Relaxed structures: Fm-3m Co2FeAl(110) on Pnma CaSnO3(001)

2 cells of Co2FeAl(110) on 1 of CaSnO3(001), with [001] along [100]; the film is strained by +0.7% and −1.2% in the plane and +0.3% along its normal. The learned potential PET-MAD placed the film on the substrate, for up to three pairs of terminations. DFT then relaxed up to 6 Å on each side of the interface, with the rest of the substrate held and the rest of the film rigid, and the same atoms of each slab alone.

The interface (12 Al, 14 Ca, 24 Co, 12 Fe, 42 O and 14 Sn atoms), relaxed in r2SCAN+rVV10:
118
Lattice="5.6828 0 0 0 7.8854 0 0 0 43.2" pbc="T T F"
O 1.856 0.077 6.606
O 1.857 3.865 6.606
O 5.346 5.914 6.82
Ca 2.968 5.916 7.086
Ca 2.935 1.973 7.356
Sn 0.145 7.806 7.548
O 5.314 1.972 7.617
Sn 0.146 4.022 7.55
O 3.999 4.301 8.534
O 4.001 7.527 8.533
O 1.009 4.285 9.345
O 1.01 7.541 9.344
O 2.567 1.97 9.627
Sn 2.828 3.944 10.22
Ca 5.336 5.914 10.233
Sn 2.829 7.883 10.219
Ca 0.265 1.972 10.315
O 3.052 5.915 10.793
O 4.504 0.44 11.346
O 4.503 3.503 11.347
O 1.7 0.425 11.914
O 1.7 3.517 11.914
O 0.218 5.914 12.431
Ca 3.147 1.971 12.923
Sn 0 0 13
Sn 0 3.943 13
Ca 2.535 5.914 13.078
O 5.465 1.971 13.57
O 3.982 4.368 14.087
O 3.982 7.46 14.087
O 1.141 4.368 14.669
O 1.141 7.46 14.669
O 2.624 1.971 15.186
Ca 5.377 5.914 15.678
Sn 2.841 0 15.755
Ca 0.306 1.971 15.833
Sn 2.841 3.943 15.755
O 3.059 5.914 16.325
O 4.542 0.425 16.842
O 4.542 3.517 16.842
O 1.7 0.425 17.424
O 1.7 3.517 17.424
O 0.218 5.914 17.941
Ca 3.147 1.971 18.433
Sn 0 0 18.511
Sn 0 3.943 18.511
Ca 2.535 5.914 18.588
O 5.465 1.971 19.08
O 3.982 4.368 19.597
O 3.982 7.46 19.597
O 1.116 4.362 20.169
O 1.147 7.448 20.151
O 2.658 1.976 20.702
Ca 5.365 5.931 21.13
Sn 2.809 3.939 21.224
Sn 2.812 7.882 21.259
Ca 0.236 2.021 21.43
O 3.062 5.916 21.749
O 4.465 0.4 22.466
O 4.401 3.641 22.551
O 1.588 0.559 22.822
O 1.607 3.514 22.878
O 0.41 5.947 23.246
Ca 3.128 1.928 23.771
Ca 2.713 5.485 23.903
Sn 0.101 7.813 24.077
Sn 0.045 4.073 24.179
O 5.306 2.035 24.66
O 2.925 3.502 25.384
O 2.968 7.152 25.399
Co 0.224 0.946 26.5
Al 1.692 2.93 26.638
Fe 4.504 2.905 26.62
Co 0.219 4.86 26.637
Al 1.608 6.827 26.63
Fe 4.569 6.829 26.644
Co 3.079 0.87 26.686
Co 3.124 4.908 26.772
Fe 1.669 0.929 28.59
Al 4.528 0.922 28.617
Co 0.244 2.888 28.592
Co 3.109 2.889 28.614
Fe 1.671 4.87 28.639
Co 0.246 6.836 28.615
Co 3.095 6.837 28.626
Al 4.532 4.868 28.679
Co 0.251 0.927 30.609
Co 3.091 0.927 30.608
Al 1.67 2.896 30.612
Fe 4.518 2.894 30.623
Co 0.256 4.871 30.633
Co 3.092 4.866 30.633
Al 1.674 6.846 30.62
Fe 4.512 6.845 30.626
Fe 1.674 0.933 32.612
Al 4.515 0.933 32.612
Co 0.253 2.904 32.612
Co 3.094 2.904 32.612
Fe 1.674 4.876 32.612
Al 4.515 4.876 32.612
Co 0.253 6.847 32.612
Co 3.094 6.847 32.612
Co 0.253 0.933 34.613
Co 3.094 0.933 34.613
Al 1.674 2.904 34.613
Fe 4.515 2.904 34.613
Co 0.253 4.876 34.613
Co 3.094 4.876 34.613
Al 1.674 6.847 34.613
Fe 4.515 6.847 34.613
Fe 1.674 0.933 36.614
Al 4.515 0.933 36.614
Co 0.253 2.904 36.614
Co 3.094 2.904 36.614
Fe 1.674 4.876 36.614
Al 4.515 4.876 36.614
Co 0.253 6.847 36.614
Co 3.094 6.847 36.614

The strained slab of Fm-3m Co2FeAl(110) alone (12 Al, 24 Co and 12 Fe atoms), relaxed in r2SCAN+rVV10:
48
Lattice="5.6828 0 0 0 7.8854 0 0 0 23.04" pbc="T T F"
Co 0.495 1.429 6.541
Co 3.351 1.429 6.541
Al 1.923 3.4 6.479
Co 0.495 5.372 6.541
Co 3.351 5.372 6.541
Al 1.923 7.343 6.479
Fe 4.765 3.4 6.615
Fe 4.765 7.343 6.615
Fe 1.923 1.429 8.509
Al 4.765 1.429 8.549
Co 0.506 3.4 8.524
Co 3.34 3.4 8.524
Fe 1.923 5.372 8.509
Al 4.765 5.372 8.549
Co 0.506 7.343 8.524
Co 3.34 7.343 8.524
Co 0.506 1.429 10.525
Co 3.34 1.429 10.525
Al 1.923 3.4 10.531
Fe 4.765 3.4 10.529
Co 0.506 5.372 10.525
Co 3.34 5.372 10.525
Al 1.923 7.343 10.531
Fe 4.765 7.343 10.529
Fe 1.923 1.429 12.521
Al 4.765 1.429 12.521
Co 0.503 3.4 12.521
Co 3.344 3.4 12.521
Fe 1.923 5.372 12.521
Al 4.765 5.372 12.521
Co 0.503 7.343 12.521
Co 3.344 7.343 12.521
Co 0.503 1.429 14.521
Co 3.344 1.429 14.521
Al 1.923 3.4 14.521
Fe 4.765 3.4 14.521
Co 0.503 5.372 14.521
Co 3.344 5.372 14.521
Al 1.923 7.343 14.521
Fe 4.765 7.343 14.521
Fe 1.923 1.429 16.522
Al 4.765 1.429 16.522
Co 0.503 3.4 16.522
Co 3.344 3.4 16.522
Fe 1.923 5.372 16.522
Al 4.765 5.372 16.522
Co 0.503 7.343 16.522
Co 3.344 7.343 16.522
